Relaxed structures from a DFT study of Mo(NH)F5 adsorbed on Mo/N-terminated β-Mo2N(001)

They can include metastable forms and reference structures, such as a clean host or a free molecule. Learned potentials proposed many of the starting structures, and made any amorphous part.

A slab (F5HMo73N37), relaxed in rev-vdW-DF2 with the first 72 atoms held:
116
Lattice="12.0037 0 0 -3.0009 9.0027 0 0 0 27.5" pbc="T T F"
Mo 1.511 1.5 6
Mo 7.512 1.5 6
Mo -1.49 4.501 6
Mo 4.511 4.501 6
Mo 1.51 7.502 6
Mo 7.512 7.502 6
N 0.01 0 6.094
N 6.012 0 6.094
N 3.011 3.001 6.094
N 9.013 3.001 6.094
N 0.01 6.002 6.094
N 6.012 6.002 6.094
Mo 4.511 1.5 6.189
Mo 10.513 1.5 6.189
Mo 1.511 4.501 6.189
Mo 7.512 4.501 6.189
Mo -1.49 7.502 6.189
Mo 4.511 7.502 6.189
Mo 3.011 0 7.997
Mo 9.013 0 7.997
Mo 0.01 3.001 7.997
Mo 6.012 3.001 7.997
Mo 3.011 6.002 7.997
Mo 9.013 6.002 7.997
N 1.511 1.5 8.091
N 7.512 1.5 8.091
N -1.49 4.501 8.091
N 4.511 4.501 8.091
N 1.51 7.502 8.091
N 7.512 7.502 8.091
Mo 0.01 0 8.185
Mo 6.012 0 8.185
Mo 3.011 3.001 8.185
Mo 9.013 3.001 8.185
Mo 0.01 6.002 8.185
Mo 6.012 6.002 8.185
Mo 4.511 1.5 9.993
Mo 10.513 1.5 9.993
Mo 1.511 4.501 9.993
Mo 7.512 4.501 9.993
Mo -1.49 7.502 9.993
Mo 4.511 7.502 9.993
N 3.011 0 10.088
N 9.013 0 10.088
N 0.01 3.001 10.088
N 6.012 3.001 10.088
N 3.011 6.002 10.088
N 9.013 6.002 10.088
Mo 1.511 1.5 10.182
Mo 7.512 1.5 10.182
Mo -1.49 4.501 10.182
Mo 4.511 4.501 10.182
Mo 1.51 7.502 10.182
Mo 7.512 7.502 10.182
Mo 0.01 0 11.99
Mo 6.012 0 11.99
Mo 3.011 3.001 11.99
Mo 9.013 3.001 11.99
Mo 0.01 6.002 11.99
Mo 6.012 6.002 11.99
N 4.511 1.5 12.084
N 10.513 1.5 12.084
N 1.511 4.501 12.084
N 7.512 4.501 12.084
N -1.49 7.502 12.084
N 4.511 7.502 12.084
Mo 3.011 0 12.178
Mo 9.013 0 12.178
Mo 0.01 3.001 12.178
Mo 6.012 3.001 12.178
Mo 3.011 6.002 12.178
Mo 9.013 6.002 12.178
N 0.001 0.011 14.04
N 9 3.006 14.037
Mo -1.506 4.524 14.024
N 6.029 0 14.053
Mo 1.527 1.475 14.149
N 3.024 2.988 14.052
N -0.004 5.995 14.124
N 6.02 5.996 14.056
Mo 1.515 7.502 14.077
Mo 7.488 7.524 14.13
Mo 7.512 1.519 14.171
Mo 7.448 4.421 14.245
Mo 1.514 4.495 14.247
Mo 4.519 4.494 14.166
Mo -1.434 7.555 14.215
Mo 4.508 1.486 14.267
Mo 10.486 1.487 14.27
Mo 4.526 7.501 14.265
Mo 3.018 0.005 15.944
Mo 0.045 2.993 15.939
Mo 2.997 5.994 15.942
Mo 2.998 3.009 16.035
Mo 5.987 2.999 15.979
Mo 6.022 5.959 16.047
Mo -2.977 8.968 16.021
Mo 3.025 8.976 16.044
Mo 5.988 8.983 15.985
Mo 8.904 2.906 16.085
N 10.449 4.366 16.09
Mo -0.043 6.114 16.227
Mo 9.023 6.064 16.244
N 1.53 7.51 16.229
N 1.532 1.468 16.316
N 4.499 4.493 16.348
N 7.448 7.541 16.307
N 7.429 1.447 16.361
N -1.519 6.868 17.526
F -0.135 3.298 18.02
F 9.246 3.216 18.11
Mo -1.468 4.929 18.125
F 8.542 5.592 18.296
F 0.496 5.697 18.256
H -1.518 7.583 18.269
F -1.437 5.008 20.02

A slab (F5HMo73N37), relaxed in rev-vdW-DF2 with the first 72 atoms held:
116
Lattice="12.0037 0 0 -3.0009 9.0027 0 0 0 27.5" pbc="T T F"
Mo 1.511 1.5 6
Mo 7.512 1.5 6
Mo -1.49 4.501 6
Mo 4.511 4.501 6
Mo 1.51 7.502 6
Mo 7.512 7.502 6
N 0.01 0 6.094
N 6.012 0 6.094
N 3.011 3.001 6.094
N 9.013 3.001 6.094
N 0.01 6.002 6.094
N 6.012 6.002 6.094
Mo 4.511 1.5 6.189
Mo 10.513 1.5 6.189
Mo 1.511 4.501 6.189
Mo 7.512 4.501 6.189
Mo -1.49 7.502 6.189
Mo 4.511 7.502 6.189
Mo 3.011 0 7.997
Mo 9.013 0 7.997
Mo 0.01 3.001 7.997
Mo 6.012 3.001 7.997
Mo 3.011 6.002 7.997
Mo 9.013 6.002 7.997
N 1.511 1.5 8.091
N 7.512 1.5 8.091
N -1.49 4.501 8.091
N 4.511 4.501 8.091
N 1.51 7.502 8.091
N 7.512 7.502 8.091
Mo 0.01 0 8.185
Mo 6.012 0 8.185
Mo 3.011 3.001 8.185
Mo 9.013 3.001 8.185
Mo 0.01 6.002 8.185
Mo 6.012 6.002 8.185
Mo 4.511 1.5 9.993
Mo 10.513 1.5 9.993
Mo 1.511 4.501 9.993
Mo 7.512 4.501 9.993
Mo -1.49 7.502 9.993
Mo 4.511 7.502 9.993
N 3.011 0 10.088
N 9.013 0 10.088
N 0.01 3.001 10.088
N 6.012 3.001 10.088
N 3.011 6.002 10.088
N 9.013 6.002 10.088
Mo 1.511 1.5 10.182
Mo 7.512 1.5 10.182
Mo -1.49 4.501 10.182
Mo 4.511 4.501 10.182
Mo 1.51 7.502 10.182
Mo 7.512 7.502 10.182
Mo 0.01 0 11.99
Mo 6.012 0 11.99
Mo 3.011 3.001 11.99
Mo 9.013 3.001 11.99
Mo 0.01 6.002 11.99
Mo 6.012 6.002 11.99
N 4.511 1.5 12.084
N 10.513 1.5 12.084
N 1.511 4.501 12.084
N 7.512 4.501 12.084
N -1.49 7.502 12.084
N 4.511 7.502 12.084
Mo 3.011 0 12.178
Mo 9.013 0 12.178
Mo 0.01 3.001 12.178
Mo 6.012 3.001 12.178
Mo 3.011 6.002 12.178
Mo 9.013 6.002 12.178
N 6 0.011 14.04
N 3.012 3.002 14.041
N 9.028 2.988 14.045
N 0.025 0.005 14.052
Mo 7.539 1.471 14.129
Mo 4.524 4.508 14.109
N 0.011 5.997 14.054
N 6.014 5.99 14.137
Mo 1.474 7.528 14.132
Mo 7.507 7.505 14.093
Mo 1.52 1.51 14.17
Mo 4.431 1.453 14.245
Mo -1.486 4.502 14.157
Mo 7.533 4.522 14.23
Mo 10.495 1.479 14.259
Mo 1.511 4.476 14.267
Mo -1.496 7.496 14.267
Mo 4.516 7.518 14.252
Mo 9.035 6.002 15.947
Mo 2.997 6.052 15.923
Mo 5.994 0.024 16.023
Mo -0.013 3 15.965
Mo 9.004 2.973 16.03
Mo 6.094 3.065 15.991
Mo 0.01 5.969 16.041
Mo -0.006 8.986 15.975
Mo 6.011 8.978 15.961
Mo 8.992 8.994 16.046
Mo 2.926 2.887 16.099
N 4.393 4.427 16.219
N 7.531 7.484 16.236
N 1.428 1.443 16.35
N 7.527 1.452 16.304
N 10.502 4.485 16.333
Mo 6.111 5.921 16.27
N 1.469 7.529 16.292
N 6.679 4.316 17.522
F 3.249 5.994 17.944
F 3.181 3.215 18.139
H 7.424 4.215 18.223
Mo 4.819 4.567 18.284
F 5.803 6.45 18.315
F 5.498 3.04 19.239
F 4.31 5.098 20.006

A slab (F5HMo73N37, net moment 0.7 μB), relaxed in rev-vdW-DF2 with the first 72 atoms held:
116
Lattice="12.0037 0 0 -3.0009 9.0027 0 0 0 27.5" pbc="T T F"
Mo 1.511 1.5 6
Mo 7.512 1.5 6
Mo -1.49 4.501 6
Mo 4.511 4.501 6
Mo 1.51 7.502 6
Mo 7.512 7.502 6
N 0.01 0 6.094
N 6.012 0 6.094
N 3.011 3.001 6.094
N 9.013 3.001 6.094
N 0.01 6.002 6.094
N 6.012 6.002 6.094
Mo 4.511 1.5 6.189
Mo 10.513 1.5 6.189
Mo 1.511 4.501 6.189
Mo 7.512 4.501 6.189
Mo -1.49 7.502 6.189
Mo 4.511 7.502 6.189
Mo 3.011 0 7.997
Mo 9.013 0 7.997
Mo 0.01 3.001 7.997
Mo 6.012 3.001 7.997
Mo 3.011 6.002 7.997
Mo 9.013 6.002 7.997
N 1.511 1.5 8.091
N 7.512 1.5 8.091
N -1.49 4.501 8.091
N 4.511 4.501 8.091
N 1.51 7.502 8.091
N 7.512 7.502 8.091
Mo 0.01 0 8.185
Mo 6.012 0 8.185
Mo 3.011 3.001 8.185
Mo 9.013 3.001 8.185
Mo 0.01 6.002 8.185
Mo 6.012 6.002 8.185
Mo 4.511 1.5 9.993
Mo 10.513 1.5 9.993
Mo 1.511 4.501 9.993
Mo 7.512 4.501 9.993
Mo -1.49 7.502 9.993
Mo 4.511 7.502 9.993
N 3.011 0 10.088
N 9.013 0 10.088
N 0.01 3.001 10.088
N 6.012 3.001 10.088
N 3.011 6.002 10.088
N 9.013 6.002 10.088
Mo 1.511 1.5 10.182
Mo 7.512 1.5 10.182
Mo -1.49 4.501 10.182
Mo 4.511 4.501 10.182
Mo 1.51 7.502 10.182
Mo 7.512 7.502 10.182
Mo 0.01 0 11.99
Mo 6.012 0 11.99
Mo 3.011 3.001 11.99
Mo 9.013 3.001 11.99
Mo 0.01 6.002 11.99
Mo 6.012 6.002 11.99
N 4.511 1.5 12.084
N 10.513 1.5 12.084
N 1.511 4.501 12.084
N 7.512 4.501 12.084
N -1.49 7.502 12.084
N 4.511 7.502 12.084
Mo 3.011 0 12.178
Mo 9.013 0 12.178
Mo 0.01 3.001 12.178
Mo 6.012 3.001 12.178
Mo 3.011 6.002 12.178
Mo 9.013 6.002 12.178
N 3.007 3.003 14.035
N 0.005 6.01 14.032
N 0.006 0.004 14.056
N 6.02 -0.001 14.053
Mo 1.526 1.516 14.131
N 9.011 3 14.055
Mo -1.478 4.511 14.131
Mo 4.496 4.479 14.128
N 6.015 6.002 14.053
Mo 1.498 7.495 14.131
Mo 7.513 1.499 14.162
Mo 7.512 7.508 14.159
Mo 4.502 1.493 14.272
Mo 10.504 1.494 14.263
Mo 1.508 4.503 14.26
Mo 7.51 4.497 14.257
Mo -1.47 7.504 14.274
Mo 4.522 7.504 14.26
Mo 3.017 0.011 15.966
Mo 6.015 0.027 16.039
Mo 0.017 3.016 15.992
Mo 6.016 3.004 15.969
Mo 8.977 2.987 16.045
Mo 3.007 5.986 15.985
Mo 6.052 6.01 16.044
Mo 9 5.994 15.96
Mo 6.014 9 15.96
Mo 9.001 8.959 16.047
Mo 0.021 5.981 16.12
N 1.492 1.459 16.242
Mo 2.984 3.038 16.188
N 4.565 4.508 16.236
N 10.467 4.506 16.241
N 1.508 7.529 16.245
N 7.514 1.488 16.349
N 7.507 7.504 16.352
F 2.894 5.835 17.997
F 0.08 3.14 18.055
F 0.241 5.738 18.146
N 3.021 2.939 18.247
Mo 1.732 4.175 18.733
H 3.306 2.173 18.873
F 1.257 2.981 20.126
F 2.264 5.25 20.169

A slab (F5HMo73N37), relaxed in rev-vdW-DF2 with the first 72 atoms held:
116
Lattice="12.0037 0 0 -3.0009 9.0027 0 0 0 27.5" pbc="T T F"
Mo 1.511 1.5 6
Mo 7.512 1.5 6
Mo -1.49 4.501 6
Mo 4.511 4.501 6
Mo 1.51 7.502 6
Mo 7.512 7.502 6
N 0.01 0 6.094
N 6.012 0 6.094
N 3.011 3.001 6.094
N 9.013 3.001 6.094
N 0.01 6.002 6.094
N 6.012 6.002 6.094
Mo 4.511 1.5 6.189
Mo 10.513 1.5 6.189
Mo 1.511 4.501 6.189
Mo 7.512 4.501 6.189
Mo -1.49 7.502 6.189
Mo 4.511 7.502 6.189
Mo 3.011 0 7.997
Mo 9.013 0 7.997
Mo 0.01 3.001 7.997
Mo 6.012 3.001 7.997
Mo 3.011 6.002 7.997
Mo 9.013 6.002 7.997
N 1.511 1.5 8.091
N 7.512 1.5 8.091
N -1.49 4.501 8.091
N 4.511 4.501 8.091
N 1.51 7.502 8.091
N 7.512 7.502 8.091
Mo 0.01 0 8.185
Mo 6.012 0 8.185
Mo 3.011 3.001 8.185
Mo 9.013 3.001 8.185
Mo 0.01 6.002 8.185
Mo 6.012 6.002 8.185
Mo 4.511 1.5 9.993
Mo 10.513 1.5 9.993
Mo 1.511 4.501 9.993
Mo 7.512 4.501 9.993
Mo -1.49 7.502 9.993
Mo 4.511 7.502 9.993
N 3.011 0 10.088
N 9.013 0 10.088
N 0.01 3.001 10.088
N 6.012 3.001 10.088
N 3.011 6.002 10.088
N 9.013 6.002 10.088
Mo 1.511 1.5 10.182
Mo 7.512 1.5 10.182
Mo -1.49 4.501 10.182
Mo 4.511 4.501 10.182
Mo 1.51 7.502 10.182
Mo 7.512 7.502 10.182
Mo 0.01 0 11.99
Mo 6.012 0 11.99
Mo 3.011 3.001 11.99
Mo 9.013 3.001 11.99
Mo 0.01 6.002 11.99
Mo 6.012 6.002 11.99
N 4.511 1.5 12.084
N 10.513 1.5 12.084
N 1.511 4.501 12.084
N 7.512 4.501 12.084
N -1.49 7.502 12.084
N 4.511 7.502 12.084
Mo 3.011 0 12.178
Mo 9.013 0 12.178
Mo 0.01 3.001 12.178
Mo 6.012 3.001 12.178
Mo 3.011 6.002 12.178
Mo 9.013 6.002 12.178
Mo -1.493 4.517 13.963
N 6.012 6.011 14.048
N -2.977 8.996 14.045
N 6.035 0.021 14.056
Mo 1.554 1.456 14.149
N 3.017 3.001 14.057
N 9.023 3.017 14.122
N 0.013 6.006 14.066
Mo 1.518 7.502 14.068
Mo 7.492 7.525 14.126
Mo 7.523 1.528 14.199
Mo 4.517 4.492 14.161
Mo 7.463 4.47 14.224
Mo 4.514 1.504 14.266
Mo 10.502 1.47 14.257
Mo 1.493 4.522 14.276
Mo -1.411 7.543 14.25
Mo 4.533 7.524 14.259
Mo 0.086 2.988 15.908
Mo 3.026 6.022 15.943
Mo 3.049 0.003 15.962
Mo 9.024 0.021 15.987
Mo 2.975 3.003 16.042
Mo 5.987 3.025 15.973
N 10.502 4.362 16.011
Mo 5.976 5.991 16.035
Mo -2.971 8.948 16.032
Mo 2.997 8.975 16.046
Mo 8.816 2.921 16.155
Mo -0.083 6.043 16.179
Mo 8.98 6.029 16.19
N 1.508 7.468 16.221
N 1.546 1.434 16.321
N 4.481 4.489 16.341
N 7.442 7.539 16.29
N 7.392 1.42 16.387
N 8.402 4.513 17.51
F 9.819 2.632 18.01
F 0.061 3.555 17.971
Mo 10.381 4.787 18.044
H 7.738 4.573 18.291
F -0.102 6.197 18.264
F 9.36 6.604 18.262
F 10.259 4.682 19.938

A slab (F5HMo73N37, net moment 0.9 μB), relaxed in rev-vdW-DF2 with the first 72 atoms held:
116
Lattice="12.0037 0 0 -3.0009 9.0027 0 0 0 27.5" pbc="T T F"
Mo 1.511 1.5 6
Mo 7.512 1.5 6
Mo -1.49 4.501 6
Mo 4.511 4.501 6
Mo 1.51 7.502 6
Mo 7.512 7.502 6
N 0.01 0 6.094
N 6.012 0 6.094
N 3.011 3.001 6.094
N 9.013 3.001 6.094
N 0.01 6.002 6.094
N 6.012 6.002 6.094
Mo 4.511 1.5 6.189
Mo 10.513 1.5 6.189
Mo 1.511 4.501 6.189
Mo 7.512 4.501 6.189
Mo -1.49 7.502 6.189
Mo 4.511 7.502 6.189
Mo 3.011 0 7.997
Mo 9.013 0 7.997
Mo 0.01 3.001 7.997
Mo 6.012 3.001 7.997
Mo 3.011 6.002 7.997
Mo 9.013 6.002 7.997
N 1.511 1.5 8.091
N 7.512 1.5 8.091
N -1.49 4.501 8.091
N 4.511 4.501 8.091
N 1.51 7.502 8.091
N 7.512 7.502 8.091
Mo 0.01 0 8.185
Mo 6.012 0 8.185
Mo 3.011 3.001 8.185
Mo 9.013 3.001 8.185
Mo 0.01 6.002 8.185
Mo 6.012 6.002 8.185
Mo 4.511 1.5 9.993
Mo 10.513 1.5 9.993
Mo 1.511 4.501 9.993
Mo 7.512 4.501 9.993
Mo -1.49 7.502 9.993
Mo 4.511 7.502 9.993
N 3.011 0 10.088
N 9.013 0 10.088
N 0.01 3.001 10.088
N 6.012 3.001 10.088
N 3.011 6.002 10.088
N 9.013 6.002 10.088
Mo 1.511 1.5 10.182
Mo 7.512 1.5 10.182
Mo -1.49 4.501 10.182
Mo 4.511 4.501 10.182
Mo 1.51 7.502 10.182
Mo 7.512 7.502 10.182
Mo 0.01 0 11.99
Mo 6.012 0 11.99
Mo 3.011 3.001 11.99
Mo 9.013 3.001 11.99
Mo 0.01 6.002 11.99
Mo 6.012 6.002 11.99
N 4.511 1.5 12.084
N 10.513 1.5 12.084
N 1.511 4.501 12.084
N 7.512 4.501 12.084
N -1.49 7.502 12.084
N 4.511 7.502 12.084
Mo 3.011 0 12.178
Mo 9.013 0 12.178
Mo 0.01 3.001 12.178
Mo 6.012 3.001 12.178
Mo 3.011 6.002 12.178
Mo 9.013 6.002 12.178
N 3.014 3.006 14.024
N 6.006 5.998 14.021
N 0.011 0.001 14.066
N 6.011 0.001 14.057
Mo 7.52 1.489 14.144
N 9.012 3.005 14.061
Mo 4.515 4.496 14.149
N 0.011 6 14.063
Mo 7.497 7.487 14.148
Mo 1.529 1.512 14.153
Mo -1.489 4.5 14.165
Mo 1.506 7.51 14.152
Mo 4.477 1.491 14.276
Mo 10.504 1.496 14.263
Mo 1.521 4.499 14.276
Mo 7.515 4.529 14.265
Mo -1.488 7.509 14.266
Mo 4.525 7.496 14.282
Mo 5.998 0.005 16.045
Mo 9.027 0.025 15.969
Mo -0.021 2.997 15.958
Mo 6.044 2.999 16.034
Mo 2.999 6.01 16
Mo 9.043 6.009 15.96
Mo -0.001 8.98 15.972
Mo -0.002 0.006 16.055
Mo 2.926 2.952 16.083
Mo 9.012 3.014 16.051
Mo -0.004 5.998 16.053
Mo 6.069 6.058 16.088
N 1.466 1.474 16.314
N 7.543 1.463 16.303
N -1.491 4.5 16.35
N 4.497 4.506 16.275
N 1.486 7.52 16.314
N 7.548 7.517 16.308
N 5.949 3.138 18.056
F 3.139 5.845 18.064
F 5.938 5.893 18.121
F 3.013 3.15 18.154
H 6.384 2.475 18.712
Mo 4.611 4.325 18.662
F 4.518 3.07 20.09
F 4.701 5.456 20.148
